Relaxed surfaces of Sc6Al2N (Fm-3m)

Miller indices refer to the conventional cell with roughly a = 8.9 Å. A slab's termination, or an adsorbate's site, needn't be the most stable one. Unless it was free, the lattice is the bulk crystal's, which may come from another functional.

A (511) slab (12 Al, 6 N and 36 Sc atoms, net moment 9.4 μB), relaxed in r2SCAN:
54
Lattice="6.2697 0 0 -3.1349 16.2892 0 0 0 24.2852" pbc="T T F"
Sc 0 0.787 7.522
Sc -1.641 8.706 7.521
Sc 1.641 8.706 7.521
Al 3.135 0.696 7.713
N 3.135 10.178 7.939
Sc 3.135 3.7 8.201
Sc -1.613 11.655 8.294
Sc 1.613 11.655 8.294
Al 0 3.57 8.558
Sc 0 6.467 9.14
Sc -1.582 14.847 9.06
Sc 1.582 14.847 9.06
Al 3.135 6.643 9.256
N 0 0.01 9.554
Sc 1.55 1.517 10.006
Sc 4.72 1.517 10.006
Al 0 9.625 9.98
Sc 3.135 9.625 10.051
Sc 0 12.673 10.84
Al 3.135 12.671 10.777
Sc 1.561 4.547 10.899
Sc 4.708 4.547 10.899
N 0 6.017 11.313
Sc 3.135 15.682 11.613
Sc 1.521 7.501 11.703
Sc 4.748 7.501 11.703
Al 0 15.672 11.665
Al 0 2.427 12.62
Sc -1.521 10.598 12.582
Sc 1.521 10.598 12.582
Sc 3.135 2.417 12.672
N 0 12.082 12.972
Sc 0 5.426 13.445
Sc -1.561 13.552 13.387
Sc 1.561 13.552 13.387
Al 3.135 5.428 13.508
Sc 3.135 8.474 14.234
Sc 1.585 0.293 14.279
Sc 4.685 0.293 14.279
Al 0 8.474 14.306
N 3.135 1.8 14.731
Al 3.135 11.456 15.029
Sc 0 11.632 15.145
Sc 1.582 3.252 15.225
Sc 4.688 3.252 15.225
Al 0 14.529 15.727
Sc 1.613 6.444 15.992
Sc 4.657 6.444 15.992
Sc 3.135 14.399 16.084
N 3.135 7.921 16.347
Al 0 1.113 16.572
Sc 3.135 1.023 16.763
Sc -1.641 9.393 16.764
Sc 1.641 9.393 16.764

A (211) slab (12 Al, 6 N and 36 Sc atoms, net moment 14.6 μB), relaxed in r2SCAN:
54
Lattice="6.2697 0 0 0 15.3576 0 0 0 25.7262" pbc="T T F"
Sc 1.48 14.02 7.51
Sc 4.79 14.02 7.51
Sc 3.135 4.161 8.36
Al 0 11.522 8.432
Sc 3.135 11.46 8.355
N 0 15.255 8.412
Al 0 3.754 8.576
Sc 1.529 1.285 9.119
Sc 4.741 1.285 9.119
Sc 1.594 8.959 9.251
Sc 4.676 8.959 9.251
Sc 0 6.296 10.095
N 3.135 10.222 10.145
Al 3.135 14.064 10.119
Al 3.135 6.441 10.238
Sc 0 14.122 10.22
Sc 1.545 3.85 11.039
Sc 4.725 3.85 11.039
Sc 1.593 11.484 11.019
Sc 4.676 11.484 11.019
Al 0 8.948 11.918
Sc 3.135 8.964 11.921
Sc 3.135 1.216 11.953
Al 0 1.274 11.958
N 0 5.121 11.965
Sc 1.525 6.397 12.811
Sc 4.744 6.397 12.811
Sc 1.61 14.08 12.915
Sc 4.66 14.08 12.915
Al 3.135 3.845 13.769
Sc 0 3.903 13.773
Sc 0 11.513 13.806
Al 3.135 11.529 13.808
N 3.135 15.356 13.761
Sc 1.59 1.269 14.687
Sc 4.68 1.269 14.687
Sc 1.542 8.993 14.707
Sc 4.728 8.993 14.707
Sc 3.135 6.355 15.506
Al 0 14.036 15.489
Al 0 6.413 15.607
N 0 10.255 15.581
Sc 3.135 14.18 15.631
Sc 1.541 11.517 16.475
Sc 4.728 11.517 16.475
Sc 1.606 3.834 16.607
Sc 4.664 3.834 16.607
Al 3.135 1.365 17.15
N 3.135 5.221 17.314
Al 3.135 8.955 17.294
Sc 0 0.959 17.366
Sc 0 9.017 17.372
Sc 1.655 6.457 18.216
Sc 4.614 6.457 18.216

A (331) slab (12 Al, 6 N and 36 Sc atoms, net moment 3.7 μB), relaxed in r2SCAN:
54
Lattice="6.2697 0 0 3.1349 13.6645 0 0 0 28.066" pbc="T T F"
Sc 1.561 1.12 7.541
Sc 4.709 1.12 7.541
Al 3.135 3.527 8.546
Sc 6.27 3.565 8.473
N 6.27 1.437 9.031
Sc 3.135 12.921 9.394
Sc 1.59 6.121 9.46
Sc 4.679 6.121 9.46
Al 6.27 13.075 9.49
Sc 3.135 8.625 10.36
Sc 1.532 1.785 10.503
Sc 4.738 1.785 10.503
Al 6.27 8.558 10.557
N 3.135 6.494 10.979
Al 6.27 4.343 11.474
Sc 3.135 4.381 11.507
Sc 4.748 11.144 11.456
Sc 7.792 11.144 11.456
Sc 1.602 6.849 12.465
Sc 4.668 6.849 12.465
Al 3.135 13.642 12.495
Sc 6.27 13.622 12.532
N 6.27 11.495 12.995
Al 3.135 9.358 13.48
Sc 6.27 9.376 13.488
Sc 1.544 2.541 13.59
Sc 4.726 2.541 13.59
Sc 4.726 11.843 14.477
Sc 7.814 11.843 14.477
Al 3.135 5.025 14.586
Sc 6.27 5.008 14.578
N 6.27 2.889 15.071
Sc 6.27 0.762 15.534
Al 3.135 0.742 15.571
Sc 4.668 7.534 15.601
Sc 7.871 7.534 15.601
Sc 1.522 3.24 16.61
Sc 4.748 3.24 16.61
Sc 3.135 10.003 16.56
Al 6.27 10.04 16.592
N 3.135 7.89 17.087
Al 6.27 5.826 17.509
Sc 4.738 12.599 17.563
Sc 7.802 12.599 17.563
Sc 3.135 5.759 17.706
Al 6.27 1.309 18.576
Sc 4.679 8.263 18.606
Sc 7.86 8.263 18.606
Sc 3.135 1.463 18.672
N 6.27 12.946 19.035
Al 3.135 10.857 19.52
Sc 6.27 10.818 19.593
Sc 4.709 13.263 20.525
Sc 7.83 13.263 20.525

A (221) slab (14 Al, 7 N and 42 Sc atoms, net moment 11.3 μB), relaxed in r2SCAN:
63
Lattice="6.2697 0 0 0 18.8092 0 0 0 26.668" pbc="T T F"
Sc 1.563 1.609 7.558
Sc 4.707 1.609 7.558
Sc 0 4.133 8.232
Al 3.135 4.109 8.3
Sc 1.595 6.775 8.945
Sc 4.674 6.775 8.945
N 0 2.08 9.009
Sc 3.135 9.338 9.631
Sc 0 18.762 9.587
Al 3.135 0.125 9.679
Al 0 9.356 9.722
Sc 1.539 12.035 10.324
Sc 4.731 12.035 10.324
Sc 1.53 2.589 10.436
Sc 4.74 2.589 10.436
N 3.135 7.291 10.412
Sc 0 14.642 10.96
Al 0 5.222 11.137
Al 3.135 14.594 11.149
Sc 3.135 5.263 11.172
Sc 1.585 7.831 11.844
Sc 4.685 7.831 11.844
N 0 12.581 11.775
Sc 1.608 17.264 11.844
Sc 4.661 17.264 11.844
Sc 0 10.513 12.527
Al 3.135 10.469 12.523
Al 0 1.012 12.656
Sc 3.135 1.02 12.67
Sc 1.534 13.08 13.214
Sc 4.736 13.08 13.214
N 3.135 17.764 13.334
Sc 1.534 3.639 13.454
Sc 4.736 3.639 13.454
Al 0 15.707 14.012
Sc 3.135 15.699 13.998
Sc 0 6.207 14.141
Al 3.135 6.25 14.145
Sc 1.585 8.888 14.825
Sc 4.685 8.888 14.825
Sc 1.608 18.264 14.824
Sc 4.661 18.264 14.824
N 0 4.138 14.893
Al 3.135 2.125 15.519
Al 0 11.497 15.531
Sc 3.135 11.456 15.496
Sc 0 2.077 15.708
Sc 1.53 14.13 16.232
Sc 4.74 14.13 16.232
Sc 1.539 4.685 16.344
Sc 4.731 4.685 16.344
N 3.135 9.428 16.256
Al 0 7.363 16.946
Sc 3.135 7.381 17.037
Al 3.135 16.595 16.989
Sc 0 16.766 17.081
Sc 1.595 9.944 17.723
Sc 4.674 9.944 17.723
N 0 14.639 17.659
Sc 0 12.587 18.436
Al 3.135 12.61 18.368
Sc 1.563 15.11 19.11
Sc 4.707 15.11 19.11
